Relaxed surfaces of Rb4ZnGa12P6Sb4 (I-43m)

Miller indices refer to the conventional cell with roughly a = 10.9 Å. A slab's termination, or an adsorbate's site, needn't be the most stable one. Unless it was free, the lattice is the bulk crystal's, which may come from another functional.

A (110) slab (24 Ga, 12 P, 8 Rb, 8 Sb and 2 Zn atoms), relaxed in r2SCAN with the first 22 atoms held:
54
Lattice="9.429 0 0 -3.143 8.8897 0 0 0 30.0228" pbc="T T F"
Ga 6.016 1.309 12.106
Ga -0.771 6.108 12.106
Sb 0.891 1.26 12.191
P 4.714 3.334 12.449
P 1.571 5.556 12.449
Ga 2.372 3.355 13.099
Zn 0 0 14.374
Rb 3.415 0 14.374
Sb 6.755 0 14.374
Rb -1.138 3.22 14.374
Ga 4.955 4.799 14.374
Ga 2.873 6.271 14.374
Sb -2.252 6.369 14.374
Ga 2.372 3.355 15.649
P 4.714 3.334 16.299
P 1.571 5.556 16.299
Sb 0.891 1.26 16.557
Ga 6.016 1.309 16.642
Ga -0.771 6.108 16.642
Rb 5.148 7.28 17.162
Ga 8.098 2.045 17.917
Ga -0.771 8.316 17.917
P 7.981 1.179 8.554
Rb 1.797 2.541 8.631
Sb 4.024 5.691 8.616
P -1.549 7.917 8.554
Ga 5.563 7.867 8.638
Ga 5.796 1.561 9.319
Ga -0.46 5.985 9.319
Ga 5.408 3.934 10.154
Ga 1.906 6.41 10.154
P 7.756 4.401 10.599
P 1.564 8.779 10.599
Ga 8.142 2.025 10.818
Ga -0.805 8.352 10.818
Rb 5.005 7.078 11.744
P 4.707 0.02 18.231
P -1.55 4.444 18.231
Ga 5.538 3.892 18.576
Ga 1.824 6.519 18.576
Rb 2.172 3.072 18.955
Ga 5.446 1.685 19.864
Ga -0.227 5.696 19.864
Sb 4.087 5.779 20.004
P 7.777 1.063 20.083
P -1.59 7.686 20.083
Ga 5.609 7.932 21.228
Ga 1.944 0.613 21.477
Ga -0.07 2.037 21.477
Zn 2.919 4.128 21.762
Sb 4.102 1.862 22.241
Sb 0.388 4.488 22.241
Rb 6.421 4.67 22.431
Rb 2.263 7.611 22.431

A (211) slab (36 Ga, 18 P, 12 Rb, 12 Sb and 3 Zn atoms), relaxed in r2SCAN with the first 27 atoms held:
81
Lattice="9.429 0 0 0 15.3975 0 0 0 28.4448" pbc="T T F"
Rb 2.005 2.788 12.395
Rb 2.005 12.609 12.395
Rb 8.291 7.699 12.779
P 4.714 5.774 12.893
Ga 2.372 6.424 12.914
Ga 2.372 8.973 12.914
P 4.714 9.623 12.893
Ga 5.515 3.543 13.431
Ga 5.515 11.855 13.431
Sb 0.469 0 14.005
Zn 3.143 0 14.005
Rb 6.558 0 14.005
P 7.857 3.849 14.005
P 7.857 11.548 14.005
Ga 4.955 7.699 14.359
P 1.571 5.774 15.116
P 1.571 9.623 15.116
Sb 4.034 2.183 15.265
Ga 9.159 2.268 15.314
Ga 9.159 13.13 15.314
Sb 4.034 13.214 15.265
Ga 8.658 5.431 15.668
Ga 8.658 9.967 15.668
Ga 2.873 7.699 15.831
Sb 7.177 7.699 15.929
Ga 1.812 3.543 16.05
Ga 1.812 11.855 16.05
Rb 4.834 0 7.942
Rb 7.903 4.467 8.024
Rb 7.903 10.931 8.024
P 1.732 1.894 8.266
P 1.732 13.504 8.266
Ga 8.953 1.224 8.739
Ga 8.953 14.174 8.739
Ga 2.524 3.852 9.191
Rb 3.343 7.699 9.213
Ga 2.524 11.545 9.191
Sb 6.684 7.699 9.336
P 4.83 3.843 9.447
P 4.83 11.555 9.447
Zn 9.208 7.699 9.782
Ga 1.784 0 9.863
P 7.837 1.94 10.729
Sb 0.925 5.491 10.689
Sb 0.925 9.907 10.689
P 7.837 13.458 10.729
Ga 5.963 5.484 10.834
Ga 5.963 9.914 10.834
Ga 5.476 2.305 11.19
Ga 5.476 13.093 11.19
Sb 4.043 0 11.407
Ga 9.151 0 11.419
Ga 8.059 4.202 11.608
Ga 8.059 11.195 11.608
Rb 5.229 5.021 16.647
Rb 5.229 10.377 16.647
Rb 1.842 0 17.071
Ga 5.572 1.282 17.303
P 7.891 1.918 17.345
P 7.891 13.479 17.345
Ga 5.572 14.115 17.303
Ga 8.543 4.173 17.967
Ga 8.543 11.224 17.967
P 1.511 3.859 18.424
P 1.511 11.538 18.424
Sb 3.616 7.699 18.48
Rb 0.224 7.699 18.577
Ga 8.214 0 18.849
Zn 6.32 7.699 18.766
P 4.647 1.967 19.492
P 4.647 13.431 19.492
Ga 2.308 2.006 19.637
Ga 2.308 13.391 19.637
Ga 2.948 5.349 19.655
Ga 2.948 10.048 19.655
Ga 5.929 0 19.926
Ga 5.088 4.237 19.916
Ga 5.088 11.161 19.916
Sb 7.325 5.449 19.991
Sb 7.325 9.949 19.991
Sb 0.882 0 20.599

A (211) slab (36 Ga, 18 P, 12 Rb, 12 Sb and 3 Zn atoms), relaxed in r2SCAN with the first 27 atoms held:
81
Lattice="9.429 0 0 0 15.3975 0 0 0 28.4448" pbc="T T F"
Rb 2.005 2.788 12.395
Rb 2.005 12.609 12.395
Rb 8.291 7.699 12.779
P 4.714 5.774 12.893
Ga 2.372 6.424 12.914
Ga 2.372 8.973 12.914
P 4.714 9.623 12.893
Ga 5.515 3.543 13.431
Ga 5.515 11.855 13.431
Sb 0.469 0 14.005
Zn 3.143 0 14.005
Rb 6.558 0 14.005
P 7.857 3.849 14.005
P 7.857 11.548 14.005
Ga 4.955 7.699 14.359
P 1.571 5.774 15.116
P 1.571 9.623 15.116
Sb 4.034 2.183 15.265
Ga 9.159 2.268 15.314
Ga 9.159 13.13 15.314
Sb 4.034 13.214 15.265
Ga 8.658 5.431 15.668
Ga 8.658 9.967 15.668
Ga 2.873 7.699 15.831
Sb 7.177 7.699 15.929
Ga 1.812 3.543 16.05
Ga 1.812 11.855 16.05
Rb 4.976 0 7.942
Rb 7.887 4.526 7.97
Rb 7.887 10.872 7.97
P 1.701 1.883 8.341
P 1.701 13.514 8.341
Ga 8.691 1.364 8.391
Ga 8.691 14.033 8.391
Ga 2.605 3.688 9.353
Sb 6.732 7.699 9.361
Ga 2.605 11.71 9.353
P 4.887 3.857 9.473
Rb 3.424 7.699 9.481
P 4.887 11.54 9.473
Zn 9.256 7.699 9.796
Ga 1.759 0 9.864
P 7.869 1.948 10.721
Sb 0.955 5.471 10.676
Sb 0.955 9.926 10.676
P 7.869 13.449 10.721
Ga 6.023 5.479 10.865
Ga 6.023 9.919 10.865
Ga 5.533 2.28 11.21
Ga 5.533 13.118 11.21
Sb 4.036 0 11.401
Ga 9.136 0 11.361
Ga 8.099 4.159 11.608
Ga 8.099 11.238 11.608
Rb 5.238 5.018 16.631
Rb 5.238 10.38 16.631
Rb 1.836 0 17.059
Ga 5.573 1.282 17.295
Ga 5.573 14.115 17.295
P 7.894 1.918 17.353
P 7.894 13.48 17.353
Ga 8.543 4.178 17.963
Ga 8.543 11.219 17.963
P 1.506 3.856 18.43
P 1.506 11.541 18.43
Sb 3.617 7.699 18.487
Rb 0.223 7.699 18.558
Ga 8.224 0 18.846
Zn 6.328 7.699 18.759
P 4.653 1.96 19.493
P 4.653 13.438 19.493
Ga 2.313 2 19.632
Ga 2.957 5.345 19.623
Ga 2.957 10.052 19.623
Ga 2.313 13.397 19.632
Ga 5.943 0 19.918
Ga 5.095 4.23 19.908
Ga 5.095 11.167 19.908
Sb 7.324 5.447 19.99
Sb 7.324 9.951 19.99
Sb 0.881 0 20.596

A (321) slab (48 Ga, 24 P, 16 Rb, 16 Sb and 4 Zn atoms), relaxed in r2SCAN with the first 47 atoms held:
108
Lattice="9.429 0 0 -3.143 23.52 0 0 0 29.3954" pbc="T T F"
Ga 4.955 9.575 12.199
Ga 2.372 1.67 12.537
Sb 7.177 15.346 12.51
Ga 2.873 15.42 12.574
Rb 8.291 8.082 12.716
Ga -1.331 20.933 12.663
P 4.714 1.26 13.042
P 4.714 18.9 13.042
Ga 4.955 16.532 13.538
Ga 2.372 18.459 13.52
Zn 0 5.04 13.77
Rb 3.415 5.04 13.77
Sb 6.755 5.04 13.77
P 1.571 10.92 13.77
P 4.714 22.68 13.77
Ga 2.372 8.627 13.876
Ga -0.771 11.554 13.913
Rb 5.148 12.832 14.021
Ga 6.016 20.655 14.108
Sb 0.891 20.636 14.204
Ga -0.771 14.058 14.395
Ga 2.372 22.913 14.377
P 4.714 8.82 14.497
P 1.571 14.7 14.497
Ga 6.016 2.566 14.627
Sb 0.891 2.658 14.595
Rb -1.138 17.726 14.572
Ga 8.098 1.175 15.109
Sb 0.891 6.946 15.42
Ga 2.372 16.79 15.447
Ga 6.016 7.02 15.484
Ga 1.812 12.533 15.573
Rb -1.138 23.202 15.626
P 7.857 10.5 15.952
P 4.714 16.38 15.952
Ga 8.098 8.132 16.448
Ga 5.515 10.059 16.43
P 4.714 2.52 16.68
P -1.571 14.28 16.68
Sb -2.674 20.16 16.68
Zn 0 20.16 16.68
Rb 3.415 20.16 16.68
Ga 5.515 0.227 16.786
Ga 2.372 3.154 16.823
Rb 8.291 4.432 16.931
Ga -0.27 12.255 17.018
Sb 4.034 12.236 17.114
Rb 1.673 5.97 7.684
P 7.998 4.193 7.86
Ga 5.838 4.749 8.522
P 1.613 2.215 8.551
P 8.049 7.929 8.577
Ga 8.728 2.144 8.67
Ga 5.861 7.222 8.998
Sb 7.162 0.119 9.373
Ga 8.164 5.761 9.712
Ga 2.689 0.629 9.92
Ga -0.553 9.584 9.962
P 1.729 9.684 10.035
P 4.689 3.673 10.264
Rb 0.177 13.64 10.258
Rb 1.881 20.635 10.514
Ga 5.043 1.284 10.605
Ga 2.314 3.341 10.564
Sb 3.51 13.516 10.699
P -1.407 19.385 10.764
P 4.68 7.524 11.002
Zn 6.017 13.402 11.069
Sb 0.886 5.506 11.256
Ga 5.962 5.486 11.27
Ga 5.833 20.027 11.307
Ga 2.313 7.852 11.447
Ga 5.409 22.527 11.408
Sb 7.234 11.064 11.538
Ga -0.642 17.331 11.505
P 1.652 17.247 11.556
Ga 2.886 11.061 11.682
P -1.678 23.101 11.659
Rb 8.144 2.463 11.877
Rb 2.118 9.419 17.089
Ga 6.217 17.596 17.231
Ga 2.453 5.628 17.311
P 7.829 0.563 17.373
P 4.782 6.263 17.434
Ga 5.58 14.713 17.607
Ga -1.097 16.37 17.564
Sb 1.001 17.818 17.626
Ga 6.175 22.483 18.217
Ga 5.442 8.387 18.386
Sb 1.013 22.023 18.457
Ga 4.927 4.086 18.626
Rb 2.29 14.866 18.782
Ga -1.082 23.445 18.833
P 1.579 2.197 18.864
P 7.814 7.935 18.89
Zn 2.942 11.294 19.395
Ga 8.756 1.5 19.576
P 1.668 5.804 19.654
Sb 0.4 11.869 19.675
Ga -0.677 5.919 19.768
Rb 6.415 12.119 19.803
Ga -0.03 9.342 19.859
Sb 7.302 3.869 20.285
Ga 1.967 8.011 20.278
Ga 2.884 3.652 20.388
Rb 5.318 1.014 20.643
Sb 4.179 9.315 20.611
Rb 4.849 5.999 21.782
